Relaxed structures: Co3Au on amorphous Al2O3

The learned potential PET-MAD made the oxide and the electrode by melting and quenching. DFT then relaxed the atoms toward forces of 0.1 eV/Å.

A periodic stack of oxide and electrode (Al58Au24Co72O87), relaxed in r2SCAN:
241
Lattice="10.5 0 0 0 10.5 0 0 0 26.7956" pbc="T T T"
O 7.501 8.329 0.031
Al 9.816 3.261 0.407
O 1.833 5.837 0.494
O 6.837 5.612 0.647
Al 0.191 6.268 0.643
O 1.112 3.152 1.047
O 4.24 1.591 1.135
O 9.025 1.817 1.208
O 4.031 4.495 1.19
O 9.767 4.875 1.309
O 2.417 9.488 1.29
O 6.646 0.107 1.391
O 6.463 3.138 1.367
Al 4.87 10.275 1.392
Al 9.888 0.278 1.574
Al 7.339 1.668 1.732
Al 7.235 8.903 1.728
Al 2.728 5.441 1.918
O 0.216 7.61 1.858
O 5.453 8.502 1.857
Al 4.787 3.067 1.97
O 0.815 0.953 2.278
Al 6.913 5.792 2.402
Al 1.772 8.262 2.362
O 8.911 9.506 2.371
O 3.022 7.075 2.621
O 7.755 7.346 2.621
Al 2.4 0.28 2.789
Al 1.277 2.775 2.767
Al 9.51 4.631 3.049
Al 4.669 7.547 3.12
Al 9.392 7.798 3.127
O 4.156 10.427 3.056
O 7.795 4.526 3.273
O 2.037 4.573 3.317
O 5.42 5.959 3.322
O 7.377 1.749 3.452
O 2.603 1.925 3.561
O 10.273 3.179 3.644
O 5.237 3.323 3.654
O 1.553 9.408 3.718
O 9.927 6.109 3.779
Al 7.029 3.303 4.35
O 4.689 8.44 4.62
Al 4.814 4.707 4.73
Al 4.829 10.204 4.695
O 9.655 0.505 4.794
O 9.85 8.228 4.844
Al 7.876 0.836 4.897
Al 0.319 9.678 5.011
Al 2.276 5.035 5.096
Al 10.041 2.246 5.186
O 6.444 10.479 5.193
Al 2.742 2.093 5.335
O 3.714 6.076 5.269
O 8.313 2.558 5.507
O 3.404 3.707 5.535
Al 10.02 6.527 5.489
O 6.307 4.392 5.626
O 3.571 0.541 5.713
O 1.103 2.275 5.86
O 1.012 5.76 6.039
Al 4.493 7.468 6.088
O 8.682 5.844 6.329
O 1.164 9.721 6.51
O 6.01 6.938 6.675
Al 7.011 5.542 6.763
O 3.642 8.552 7.114
Al 2.815 10.071 7.068
Au 8.179 8.377 7.702
Au 8.296 0.602 7.758
Co 1.053 5.618 8.092
Co 0.197 9.206 8.105
Au 3.627 3.506 8.303
Co 9.247 6.052 8.29
Au 9.069 3.211 8.518
Au 6.178 2.363 8.846
Au 2.925 0.991 9.098
Co 0.038 1.027 9.179
Au 2.767 7.766 9.158
Co 1.188 3.382 9.263
Au 7.001 5.079 9.286
Au 5.982 7.719 9.3
Co 0.231 7.357 9.67
Co 9.049 9.479 9.766
Au 4.31 5.564 9.925
Au 5.666 10.345 9.959
Co 1.222 9.719 10.123
Co 8.087 1.106 10.265
Co 9.865 5.003 10.314
Co 1.731 5.578 10.332
Co 8.483 7.191 10.314
Co 10.069 2.585 10.867
Co 3.152 3.366 10.87
Co 7.854 3.342 11.041
Co 5.526 3.532 11.121
Co 3.249 9.803 11.243
Co 1.683 1.41 11.362
Co 4.303 7.719 11.44
Co 9.995 0.356 11.474
Co 1.843 7.819 11.617
Co 10.12 8.536 11.605
Co 4.115 1.44 11.717
Co 1.177 3.828 11.829
Co 6.647 7.737 11.793
Co 6.412 1.473 11.915
Co 7.924 5.58 11.928
Co 7.821 9.825 11.896
Co 5.569 5.599 12.275
Co 0.212 6.121 12.275
Co 5.342 9.781 12.497
Co 9.436 4.038 12.676
Au 2.933 5.712 12.735
Co 1.24 9.929 12.702
Co 8.607 1.722 12.783
Co 8.751 7.5 12.981
Co 4.38 3.644 13.206
Co 0.286 1.833 13.36
Co 2.508 2.416 13.475
Co 3.265 0.164 13.564
Au 6.94 3.611 13.625
Co 5.101 7.485 13.66
Co 9.389 9.909 13.69
Co 2.921 8.34 13.797
Co 5.053 1.56 13.977
Co 0.902 4.276 14.026
Co 0.374 8.063 13.989
Co 7.097 8.73 13.956
Co 7.124 0.56 14.078
Co 7.092 6.199 14.098
Co 9.664 5.837 14.471
Co 5.117 9.556 14.745
Co 4.851 5.435 14.772
Co 1.256 0.109 14.912
Co 9.278 3.459 14.896
Co 1.717 6.351 14.897
Co 9.414 1.093 15.322
Co 2.843 4.182 15.306
Co 8.463 7.652 15.461
Co 3.241 1.818 15.63
Co 0.933 2.413 15.663
Co 5.178 3.247 15.662
Co 7.407 2.231 15.835
Co 3.941 7.404 15.802
Co 1.709 8.41 16.01
Co 10.037 9.33 15.965
Co 3.343 10.002 15.994
Co 7.695 9.981 16.051
Co 5.458 0.828 16.16
Co 0.436 4.613 16.349
Co 10.455 6.962 16.466
Au 6.456 6.403 16.697
Co 4.355 4.923 17.08
Co 9.414 2.861 17.186
Au 5.665 8.973 17.335
Au 2.226 6.174 17.537
Co 2.189 3.478 17.585
Au 1.817 0.805 17.651
Au 6.635 3.807 17.839
Au 8.913 5.331 17.819
Au 9.658 0.425 17.961
Au 8.653 8.207 17.966
Au 4.382 2.162 18.079
Au 6.999 1.012 18.162
Au 2.972 8.768 18.153
O 2.247 3.608 19.608
Al 2.454 5.347 19.877
Al 8.513 4.213 20.238
O 6.847 4.824 20.206
O 3.509 8.454 20.209
O 9.142 8.074 20.41
O 6.541 9.957 20.448
O 8.041 2.404 20.525
O 10.252 3.44 20.667
O 1.34 6.638 20.689
O 6.009 7.541 20.814
Al 4.992 9.073 20.834
Al 1.482 2.78 20.94
O 3.883 5.466 20.946
Al 7.548 8.5 20.866
O 0.536 1.111 20.954
Al 5.64 5.78 20.953
Al 6.981 1.098 21.106
Al 10.158 6.963 21.29
Al 9.5 1.845 21.424
O 9.25 5.461 21.478
Al 2.502 7.8 21.451
O 5.658 1.726 21.917
O 8.452 0.448 22.026
O 2.632 1.702 21.974
O 1.5 9.079 22.119
Al 1.506 0.346 22.192
O 1.641 4.282 22.219
O 4.389 9.763 22.282
Al 10.354 4.336 22.397
Al 4.185 1.976 22.718
O 7.582 8.447 22.651
O 6.031 5.735 22.753
O 9.887 2.689 22.948
Al 3.121 5.103 22.85
O 3.105 6.977 22.869
O 4.327 3.72 23.075
O 10.409 7.254 23.123
Al 6.498 7.299 23.425
Al 8.254 9.939 23.458
Al 5.921 4.211 23.673
O 0.722 0.127 23.795
O 7.312 3.121 23.786
Al 0.754 8.769 23.758
Al 5.01 9.934 23.872
O 9.747 4.849 24.07
O 6.688 10.425 24.149
O 5.154 8.158 24.22
O 4.26 1.039 24.264
Al 9.337 6.495 24.406
Al 9.116 3.18 24.474
O 9.406 9.042 24.487
Al 7.073 1.562 24.637
O 3.068 5.468 24.667
Al 3.56 7.226 24.657
O 8.791 1.178 24.773
O 7.531 6.719 24.765
O 2.202 8.535 25.048
Al 10.488 0.759 25.3
O 5.64 4.561 25.398
O 0.149 2.623 25.631
O 3.36 3.071 25.892
Al 4.431 1.564 26.03
O 6.135 2.073 25.976
O 1.758 0.779 26.089
O 8.444 3.662 26.123
Al 3.956 4.89 26.093
O 9.915 7.04 26.053
O 4.588 6.743 26.197
Al 9.114 8.655 26.179
Al 6.405 6.896 26.281
Al 2.6 9.754 26.336
Al 1.8 2.52 26.359
O 4.332 10.173 26.396
Al 6.77 3.895 26.593
O 10.015 10.088 26.727

A periodic stack of oxide and electrode (Al58Au24Co72O87), relaxed in r2SCAN:
241
Lattice="10.5 0 0 0 10.5 0 0 0 27.5538" pbc="T T T"
O 2.616 4.056 0.114
Al 2.834 5.876 0.104
O 6.192 3.599 0.234
O 9.049 4.527 0.232
Al 0.309 0.483 0.366
O 6.495 6.074 0.395
Al 5.753 1.907 0.518
O 3.977 1.481 0.675
O 1.707 9.851 0.827
Al 3.521 10.216 0.837
Al 2.624 2.584 0.995
O 1.076 6.098 0.979
Al 1.132 7.939 1.029
Al 7.471 4.767 1.137
Al 5.657 7.575 1.118
O 9.775 8.239 1.278
Al 10.149 5.256 1.421
O 4.035 6.587 1.447
O 4.914 9.419 1.612
O 10.146 1.127 1.881
O 6.201 1.434 2.146
O 8.716 6.065 2.188
O 8.034 9.73 2.476
O 0.214 4.104 2.604
O 6.601 7.611 2.593
Al 6.283 10.183 2.635
O 2.248 2.34 2.697
O 7.33 4.073 2.738
O 1.933 7.888 2.66
Al 8.454 7.944 2.67
Al 0.457 2.386 2.856
Al 3.226 6.596 3.07
Al 9.186 0.41 3.309
Al 6.589 2.661 3.545
O 2.646 4.998 3.608
Al 8.037 5.46 3.813
O 7.808 1.363 4.034
O 4.839 2.934 4.106
Al 1.028 8.402 4.074
O 10.291 1.612 4.243
Al 3.017 3.177 4.179
Al 0.802 4.963 4.218
O 10.127 9.505 4.173
O 5.856 9.578 4.205
Al 6.01 7.647 4.33
O 8.427 7.314 4.358
O 4.17 7.376 4.402
O 6.39 5.848 4.593
O 9.481 4.852 4.674
O 0.881 6.74 4.745
O 1.39 3.464 5.073
O 2.088 9.232 5.189
O 7.125 3.374 5.305
O 3.292 1.736 5.633
Al 7.897 1.779 5.802
Al 0.367 2.191 5.803
Al 3.365 8.13 5.829
Al 4.922 2.444 5.915
Al 6.356 4.817 6.033
Al 5.894 9.896 5.953
Al 10.097 9.858 6.016
O 6.63 8.206 6.054
O 6.145 1.155 6.204
Al 8.232 7.417 6.163
Al 2.659 0.187 6.296
O 8.572 0.158 6.354
O 0.847 0.592 6.393
Al 9.254 4.553 6.409
O 4.208 9.587 6.383
O 9.344 2.781 6.514
Al 0.811 6.875 6.59
O 9.908 8.135 6.604
O 5.01 3.993 6.734
O 7.871 5.68 6.74
O 0.143 5.362 7.035
O 2.464 7.202 6.959
Co 8.123 0.15 8.278
Au 6.562 8.482 8.762
Au 2.593 10.463 8.872
Au 1.204 2.294 9.147
Au 2.965 4.559 9.212
Au 0.106 4.792 9.291
Au 5.609 0.608 9.411
Au 5.902 4.446 9.382
Co 7.968 6.293 9.398
Au 3.45 7.852 9.38
Co 9.126 8.606 9.351
Co 8.027 1.934 9.765
Co 9.949 0.322 9.873
Co 0.953 8.673 10.25
Co 5.68 6.753 10.505
Co 7.722 10.077 10.521
Au 3.602 2.117 10.616
Co 8.338 4.333 10.571
Co 9.927 6.855 10.733
Co 1.822 6.401 10.927
Co 9.93 2.606 10.988
Co 5.562 8.993 11.099
Co 1.306 0.502 11.218
Co 7.77 7.777 11.265
Co 3.465 9.892 11.271
Co 4.081 5.183 11.388
Au 6.349 2.724 11.54
Co 0.023 4.77 11.787
Co 3.809 7.456 11.938
Co 9.68 9.248 11.898
Co 6.52 5.251 12.041
Co 8.607 1.072 12.071
Co 5.216 0.691 12.334
Co 1.77 8.844 12.471
Au 1.376 2.725 12.674
Co 8.692 6.043 12.686
Co 7.02 9.782 12.769
Co 8.34 3.659 12.861
Co 0.393 6.861 12.943
Co 6.075 7.47 12.914
Co 2.244 5.342 13.083
Co 2.965 0.692 13.174
Au 3.994 3.211 13.182
Co 0.521 0.273 13.335
Co 4.455 9.281 13.55
Co 4.696 5.661 13.706
Co 8.198 8.047 13.858
Co 7.242 1.604 14.021
Co 9.732 2.116 13.969
Co 10.431 4.588 14.079
Co 2.894 7.437 14.063
Co 8.885 10.315 14.156
Co 6.209 3.679 14.328
Co 0.071 8.617 14.297
Co 7.099 5.803 14.458
Co 4.939 1.229 14.634
Co 2.163 9.567 14.799
Co 2.045 3.933 15.002
Co 5.101 7.537 15.139
Co 8.518 3.861 15.214
Co 1.216 6.324 15.155
Co 9.316 6.49 15.242
Au 6.592 9.85 15.457
Co 0.172 0.234 15.749
Au 2.536 1.477 15.747
Co 3.432 5.616 15.677
Co 4.389 3.349 15.849
Co 0.214 2.789 15.925
Co 8.565 1.343 15.98
Co 4.099 9.755 16.04
Co 7.262 7.355 16.211
Co 8.951 9.022 16.151
Co 5.702 5.36 16.339
Co 2.908 7.758 16.477
Co 0.556 8.103 16.501
Co 6.748 2.979 16.563
Co 10.478 5.069 16.736
Co 5.148 1.256 16.976
Co 7.961 5.217 17.055
Co 1.923 9.845 17.206
Co 5.273 8.095 17.415
Co 9.067 3.2 17.481
Au 2.08 3.817 17.648
Co 9.242 7.041 17.735
Co 7.444 8.92 18.035
Au 0.38 1.467 18.169
Au 3.917 6.028 18.279
Au 7.715 1.133 18.417
Au 4.672 3.369 18.488
Co 6.796 6.633 18.538
Au 9.978 9.424 18.506
Au 1.167 6.621 18.579
Co 3.342 8.706 18.62
Au 3.08 1.108 18.729
Au 5.465 10.227 19.001
Au 7.254 4.004 19.162
O 6.608 7.269 20.494
O 3.504 8.539 20.532
O 0.257 2.412 20.634
O 1.944 4.989 20.928
O 5.912 2.957 21.03
O 0.589 9.741 20.968
Al 4.954 7.638 21.079
Al 0.66 6.287 21.16
Al 10.405 0.877 21.285
O 4.574 5.847 21.318
O 9.581 7.201 21.311
O 8.866 0.086 21.528
Al 5.891 4.632 21.525
Al 2.116 9.071 21.459
Al 1.002 3.605 21.589
Al 7.844 6.904 21.686
Al 9.529 8.958 21.943
Al 3.325 4.756 22.085
O 1.696 7.448 22.097
O 6.706 0.497 22.479
Al 5.859 2.021 22.544
O 2.45 3.142 22.483
O 0.091 4.89 22.508
O 7.252 5.386 22.459
O 5.18 8.717 22.484
O 7.931 8.314 22.751
O 2.435 10.12 22.883
O 4.872 3.981 23.01
Al 8.378 1.064 23.066
O 10.306 1.289 23.098
Al 6.73 9.464 23.33
O 4.448 1.155 23.374
O 7.442 2.686 23.383
O 10.393 9.162 23.484
Al 4.145 9.748 23.547
O 3.093 5.616 23.669
Al 2.243 7.11 23.722
Al 3.115 2.183 23.782
Al 7.408 4.362 23.941
Al 0.944 0.135 23.977
Al 0.028 5.174 24.228
O 8.099 0.032 24.536
O 3.218 8.337 24.495
O 0.716 6.771 24.573
Al 4.313 4.737 24.657
O 5.599 9.551 24.722
O 1.837 1.489 24.8
O 8.867 4.869 24.798
Al 10.336 8.298 24.996
O 6.116 4.732 25.129
O 3.44 3.279 25.169
O 0.602 4.072 25.56
O 1.042 9.561 25.59
Al 1.886 2.91 26.015
Al 2.596 8.846 26.046
Al 8.159 0.817 26.089
O 8.832 2.339 26.124
O 9.15 7.809 26.09
Al 9.419 3.883 26.191
O 4.121 5.652 26.331
Al 5.728 9.727 26.424
Al 5.686 5.023 26.809
O 3.963 9.711 26.754
O 6.473 0.806 26.855
O 2.246 7.567 27.156
O 9.259 10.378 27.181
O 6.758 8.641 27.444
Al 8.642 8.705 27.435
O 1.328 1.902 27.463

A periodic stack of oxide and electrode (Al58Au24Co72O87), relaxed in r2SCAN:
241
Lattice="10.5 0 0 0 10.5 0 0 0 27.3141" pbc="T T T"
O 7.018 4.31 0.03
O 6.202 0.102 0.081
O 10.396 7.617 0.115
Al 5.337 4.339 0.305
Al 6.046 8.899 0.325
O 0.607 1.899 0.577
Al 0.809 3.669 0.733
O 7.754 8.396 0.735
Al 2.636 5.583 0.84
Al 5.98 1.579 0.88
O 4.507 8.7 1.136
O 0.739 9.787 1.154
Al 8.11 3.838 1.28
O 7.644 2.064 1.503
O 2.45 3.894 1.455
O 9.848 4.167 1.588
O 1.856 6.787 1.858
Al 0.52 8.045 1.87
Al 1.04 0.831 1.97
O 5.019 4.38 2.075
O 4.977 1.748 2.341
Al 3.643 3.131 2.539
O 9.488 7.135 2.543
O 6.243 7.226 2.493
Al 7.894 7.968 2.534
O 7.769 4.947 2.603
Al 8.338 0.928 2.699
O 2.548 1.343 2.656
Al 4.67 8.08 2.736
O 10.098 0.952 2.944
Al 6.128 5.482 2.919
O 7.785 9.744 3.017
Al 9.587 5.368 3.147
Al 4.034 0.631 3.314
O 3.814 6.798 3.556
Al 1.976 6.665 3.733
O 1.093 8.313 3.684
O 0.825 5.233 3.765
O 4.548 9.516 3.822
O 3.206 3.816 4.123
O 8.12 1.581 4.301
O 5.963 5.616 4.627
Al 10.085 1.176 4.736
O 7.78 7.752 4.662
Al 7.838 9.482 4.833
O 4.071 1.406 4.87
O 0.104 2.859 4.921
O 8.851 5.129 4.869
Al 1.547 3.998 5.057
O 1.202 0.302 5.236
Al 0.501 9.108 5.195
Al 4.325 6.274 5.328
O 9.439 10.017 5.257
Al 7.481 6.159 5.382
O 2.478 6.282 5.486
Al 4.114 3.163 5.567
Al 7.13 1.687 5.736
Al 4.892 9.501 5.664
O 6.54 10.392 5.692
Al 2.656 0.995 5.941
O 5.883 2.87 6.04
Al 9.562 3.908 5.952
O 5 7.789 6.015
O 2.487 2.73 6.28
O 4.39 4.793 6.408
O 0.469 7.91 6.417
O 0.551 4.803 6.463
O 8.542 2.515 6.573
O 3.559 10.145 6.622
Al 1.272 6.424 6.783
O 7.209 5.494 6.994
Al 5.903 4.3 7.202
Co 8.748 1.8 8.308
Au 5.089 7.698 8.375
Au 7.684 8.696 8.699
Au 1.524 10.135 8.672
Au 4.512 10.385 8.746
Co 7.575 5.749 8.948
Au 10.035 7.109 8.897
Au 4.53 2.609 8.969
Au 9.702 4.157 9.022
Au 2.354 7.025 9.122
Au 2.127 4.153 9.192
Co 0.553 1.943 9.278
Co 7.084 0.695 9.509
Co 7.025 3.121 9.51
Au 4.916 5.242 9.59
Co 9.468 10.344 9.777
Co 8.973 2.049 10.595
Co 0.67 8.775 10.664
Co 6.049 9.372 10.712
Co 2.504 2.14 10.814
Co 6.729 7.029 10.764
Co 4.365 7.686 10.799
Co 9.155 5.732 10.919
Co 2.839 10.11 10.944
Co 5.088 0.998 10.984
Co 8.755 8.231 11.047
Co 1.114 5.76 11.087
Co 7.035 4.734 11.161
Co 0.708 0.642 11.291
Co 0.414 3.312 11.286
Co 7.942 0.06 11.625
Au 4.68 3.528 11.842
Co 3.392 5.827 11.761
Co 6.967 2.271 11.95
Co 2.322 7.979 12.084
Co 8.689 3.717 12.486
Co 10.386 7.244 12.475
Co 4.405 9.304 12.526
Co 9.967 9.594 12.585
Co 3.543 1.33 12.69
Co 2.228 3.965 12.655
Co 7.077 8.571 12.724
Co 8.149 6.384 12.838
Co 5.402 6.883 12.8
Co 9.424 1.491 12.871
Co 0.006 4.888 13.037
Co 5.997 0.427 13.111
Co 1.215 1.92 13.256
Co 2.004 10.091 13.274
Co 6.519 4.547 13.396
Co 1.885 6.26 13.619
Co 8.067 10.395 14.074
Co 5.415 2.506 14.276
Co 7.717 2.417 14.407
Au 4.113 5.126 14.396
Co 3.381 8.135 14.376
Co 8.833 8.2 14.376
Co 0.884 8.335 14.372
Co 3.924 0.142 14.597
Co 3.162 2.715 14.555
Co 5.701 8.851 14.572
Co 10.42 0.046 14.726
Co 8.525 4.721 14.658
Co 6.882 6.701 14.722
Co 10.214 6.323 14.842
Co 10.071 2.777 14.861
Co 1.447 4.238 14.908
Co 6.276 0.52 15.503
Co 1.708 1.305 15.573
Co 6.331 4.499 15.732
Co 2.171 9.523 15.921
Co 8.702 1.05 16.037
Au 1.882 6.586 16.295
Au 4.973 7.027 16.336
Co 4.323 1.612 16.355
Co 8.329 6.145 16.539
Co 9.963 8.133 16.465
Co 8.482 3.458 16.616
Co 10.417 4.82 16.632
Au 7.343 8.849 16.551
Co 4.618 9.627 16.56
Co 6.528 2.334 16.84
Co 2.526 3.261 16.877
Co 0.305 2.541 17.147
Au 0.202 10.446 17.443
Au 3.818 5.323 18.02
Au 2.744 0.708 18.095
Au 2.967 8.379 18.071
Co 5.685 0.459 18.186
Au 6.783 4.682 18.311
Au 8.336 1.203 18.493
Co 1.319 4.644 18.535
Au 4.584 2.837 18.564
Co 9.435 3.854 18.669
Au 9.825 6.461 18.659
Au 8.849 8.959 18.832
O 3.789 7.881 20.233
O 5.538 10.446 20.241
O 1.921 5.249 20.392
O 9.145 3.372 20.544
Al 7.589 4.082 20.732
Al 2.428 6.899 20.675
O 0.965 7.881 20.817
O 1.103 2.508 21.042
O 6.148 2.916 20.959
Al 9.089 7.05 21.04
Al 4.326 9.373 20.956
O 7.69 5.891 21.101
O 2.769 10.373 21.063
Al 6.396 1.13 21.215
O 10.431 0.246 21.267
Al 1.194 9.534 21.291
Al 9.889 2.044 21.432
O 3.456 2.942 21.495
Al 1.939 3.974 21.528
O 8.412 8.589 21.474
O 8.119 1.087 21.559
Al 2.427 1.485 21.674
Al 4.938 3.704 21.982
O 5.015 5.482 22.03
Al 8.93 10.096 22.028
Al 6.723 5.732 22.54
O 2.636 6.808 22.478
O 9.895 6.617 22.642
O 4.651 8.787 22.639
O 5.609 0.868 22.795
O 7.366 4.101 22.792
Al 4.344 6.964 23.047
Al 1.031 7.357 23.023
O 1.103 9.112 23.024
O 9.98 2.693 23.147
O 1.839 1.181 23.313
O 1.905 4.104 23.316
O 6.273 6.954 23.651
O 9.34 10.322 23.737
O 4.846 3.46 23.779
Al 8.541 3.369 23.935
Al 5.026 9.944 24.043
Al 0.643 10.457 24.124
Al 5.786 1.998 24.157
Al 1.117 2.611 24.183
Al 3.344 4.309 24.408
Al 9.522 6.285 24.386
O 3.915 6.006 24.599
O 6.788 9.649 24.629
O 7.527 1.969 24.655
O 0.699 6.764 24.714
O 9.084 4.715 24.854
Al 6.911 7.905 24.942
Al 8.193 0.278 25.011
O 4.673 0.973 25.033
O 4.017 8.856 25.143
O 0.322 1.455 25.278
O 8.594 7.57 25.311
O 2.635 3.035 25.433
O 1.08 9.57 25.62
Al 4.205 7.058 26.052
Al 3.621 1.756 26.216
O 5.892 7.615 26.338
Al 2.713 9.325 26.262
Al 1.028 6.791 26.41
O 9.14 10.248 26.451
O 2.59 7.555 26.697
Al 0.484 0.423 26.754
O 2.707 0.463 26.912
Al 9.027 8.504 26.85
O 1.259 5.146 27.026
O 4.871 2.654 27.171
O 4.164 5.597 27.205

A periodic stack of oxide and electrode (Al58Au24Co72O87), relaxed in r2SCAN:
241
Lattice="10.5 0 0 0 10.5 0 0 0 27.9252" pbc="T T T"
O 2.083 1.689 0.011
O 8.155 9.907 0.094
Al 3.925 1.602 0.268
O 4.784 3.179 0.251
O 5.892 7.869 0.43
O 5.226 0.271 0.526
Al 9.488 5.573 0.522
Al 2.314 5.674 0.536
Al 4.603 9.129 0.627
O 8.861 3.87 0.707
Al 6.44 3.561 0.772
Al 9.955 9.868 0.84
Al 6.927 0.307 0.956
O 10.049 1.112 1.039
O 7.292 2.016 0.965
O 0.648 5.248 0.974
O 1.337 9.778 1.048
O 2.429 7.333 1.115
O 8.454 6.708 1.175
Al 1.436 1.071 1.562
Al 9.023 2.366 1.733
O 6.027 5.124 1.712
Al 6.854 6.84 1.67
O 3.293 1.596 2.085
O 2.839 4.784 2.062
O 4.093 9.175 2.318
O 9.52 9.211 2.393
O 0.668 2.705 2.513
Al 1.109 4.413 2.529
O 6.844 10.074 2.59
Al 4.491 5.01 2.699
Al 3.067 7.785 2.708
O 4.399 6.687 3.223
O 1.175 0.312 3.331
O 8.304 2.311 3.303
O 7.075 7.59 3.312
Al 0.433 9.221 3.492
Al 5.246 9.928 3.486
Al 3.917 2.235 3.59
Al 8.138 9.162 3.56
O 1.718 8.001 3.811
O 5.278 1.145 3.931
O 4.763 3.79 3.92
O 0.295 4.966 3.905
Al 0.972 1.862 4.073
Al 7.045 1.606 4.255
Al 5.679 7.257 4.404
O 2.477 2.673 4.587
O 9.619 8.848 4.693
O 5.176 8.835 4.804
O 7.829 0.113 4.909
O 6.046 5.798 5.322
O 10.486 1.447 5.41
O 2.615 5.797 5.437
Al 1.806 7.319 5.546
O 6.715 2.744 5.573
Al 10.396 5.088 5.558
Al 2.596 4.099 5.797
Al 5.492 4.085 5.774
Al 9.143 0.451 6.022
O 8.776 4.691 6.114
O 0.17 6.753 6.097
Al 9.508 8.07 6.269
O 0.907 3.841 6.439
O 1.893 8.797 6.43
Al 7.406 5.839 6.51
O 7.953 7.44 6.588
O 4.04 3.727 6.665
Al 7.86 3.287 6.818
Al 0.262 2.267 7.027
O 8.928 1.928 7.149
O 9.821 9.659 7.098
O 6.639 4.472 7.361
Al 1.144 9.819 7.579
O 1.282 1.054 7.706
Au 0.399 4.009 9.11
Au 3.987 3.968 9.051
Au 5.395 9.358 9.051
Au 8.328 9.774 9.151
Au 9.799 7.209 9.523
Au 4.141 6.907 9.63
Au 7.019 6.955 9.594
Au 1.773 8.555 9.735
Au 6.346 1.391 9.82
Au 3.512 0.9 9.902
Au 8.325 3.468 9.941
Au 0.654 0.678 10.128
Co 1.76 5.78 10.38
Co 6.018 4.577 10.688
Co 2.28 3.342 10.888
Co 8.574 1.036 11.22
Co 9.881 5.184 11.216
Co 6.97 9.229 11.158
Co 9.805 9.319 11.337
Co 0.047 2.826 11.44
Co 4.64 2.564 11.5
Co 3.816 4.992 11.475
Au 4.251 9.25 11.654
Co 0.428 7.211 11.905
Co 2.711 7.162 11.941
Co 8.485 7.393 11.906
Co 7.029 2.835 12.093
Au 5.852 6.915 12.188
Co 1.528 9.689 12.182
Co 2.103 1.469 12.278
Co 7.729 5.116 12.294
Co 6.121 0.558 12.387
Co 1.302 4.861 12.708
Co 10.237 0.833 12.872
Co 8.216 9.79 12.994
Co 9.399 3.564 13.228
Co 5.587 4.426 13.155
Co 3.343 3.384 13.251
Co 3.91 0.619 13.383
Co 9.589 5.984 13.574
Co 10.378 8.718 13.619
Co 7.974 1.491 13.687
Co 2.716 8.635 13.79
Co 1.088 2.793 13.865
Co 5.583 2.229 14.03
Au 3.743 6.03 13.964
Co 5.04 8.405 14.129
Co 1.298 6.679 14.284
Co 1.395 0.37 14.54
Co 7.544 4.021 14.544
Au 7.745 7.724 14.477
Au 6.278 10.391 15.007
Co 9.722 2.115 15.12
Co 3.136 2.011 15.172
Co 4.64 3.89 15.331
Co 2.242 4.418 15.309
Co 10.404 4.646 15.31
Co 5.951 5.956 15.253
Co 3.551 10.133 15.498
Co 1.284 8.77 15.607
Au 9.139 10.039 15.611
Co 9.998 7.152 15.661
Co 3.645 7.781 15.926
Co 7.457 2.079 15.965
Co 8.154 5.701 16.156
Co 1.159 2.369 16.329
Co 5.978 8.172 16.399
Co 5.082 1.74 16.488
Co 1.74 6.568 16.706
Co 6.425 4.062 16.761
Co 4.056 5.591 16.819
Co 0.746 0.149 17.008
Co 9.117 3.719 17.039
Co 8.322 7.744 17.349
Co 1.141 4.38 17.438
Co 7.067 0.349 17.49
Co 2.944 0.913 17.487
Co 9.318 1.475 17.55
Co 3.395 3.297 17.467
Co 4.83 9.927 17.468
Co 0.214 8.236 17.624
Co 2.494 8.992 17.627
Co 6.266 6.301 17.673
Co 10.056 5.942 17.809
Co 4.33 7.569 18.217
Co 9.099 9.731 18.329
Co 7.403 2.752 18.435
Co 7.996 5.147 18.643
Au 1.14 2.07 18.841
Au 6.633 8.746 19.02
Au 5.201 1.551 19.118
Au 2.798 5.524 19.054
Co 1.008 9.866 19.244
Au 5.359 4.377 19.261
Co 7.862 0.741 19.64
Au 3.758 9.688 19.777
O 9.442 6.073 19.962
Al 9.413 7.886 20.042
O 0.47 8.584 20.636
O 0.349 3.044 20.784
Al 10.305 4.801 20.824
O 8.908 0.849 21.238
O 1.46 5.247 21.195
O 2.528 1.58 21.437
Al 2.058 3.279 21.626
O 6.642 6.03 21.641
O 8.504 8.323 21.628
Al 9.56 2.378 21.811
Al 5.03 5.177 21.774
O 8.923 4.097 21.862
O 3.516 4.309 22.184
Al 1.275 8.694 22.169
O 2.896 9.412 22.236
O 4.076 6.736 22.288
Al 9.001 9.924 22.29
Al 7.243 7.437 22.534
Al 7.555 4.86 22.647
Al 2.525 5.841 22.56
Al 3.352 0.703 22.688
O 6.123 3.917 22.992
O 0.126 9.75 23.043
O 1.428 7.197 23.06
Al 4.213 8.365 23.126
O 6.027 8.5 23.146
O 1.374 3.557 23.232
O 9.671 2.068 23.522
O 3.789 2.146 23.641
O 7.91 10.297 23.584
O 7.981 6.242 23.722
O 4.485 10.276 23.801
Al 5.404 2.723 24.162
Al 6.244 10.089 24.205
Al 2.848 3.598 24.368
Al 0.085 3.399 24.534
O 2.623 5.518 24.479
O 6.62 1.513 24.647
O 10.344 5.243 24.604
Al 8.474 1.312 24.687
Al 1.046 6.578 24.758
O 3.601 8.109 24.782
Al 0.219 9.584 24.817
O 10.202 7.845 24.939
Al 8.996 6.48 25.199
O 4.487 3.759 25.26
O 1.725 10.278 25.416
O 1.562 2.834 25.492
O 9.359 10.444 25.592
O 9.065 2.819 25.667
Al 3.878 9.763 25.659
Al 3.45 6.594 25.8
O 5.755 9.349 25.82
O 7.865 7.721 26.042
O 5.244 6.337 26.066
Al 2.103 1.343 26.233
O 3.834 0.977 26.342
O 1.763 7.079 26.412
Al 6.174 7.747 26.51
Al 8.822 9.068 26.629
O 9.115 5.501 26.716
Al 8.433 3.887 26.847
Al 4.949 4.525 26.753
O 6.723 4.17 27.03
O 3.392 5.292 27.192
O 3.423 8.967 27.275
O 10.345 8.687 27.441
Al 1.691 8.47 27.726
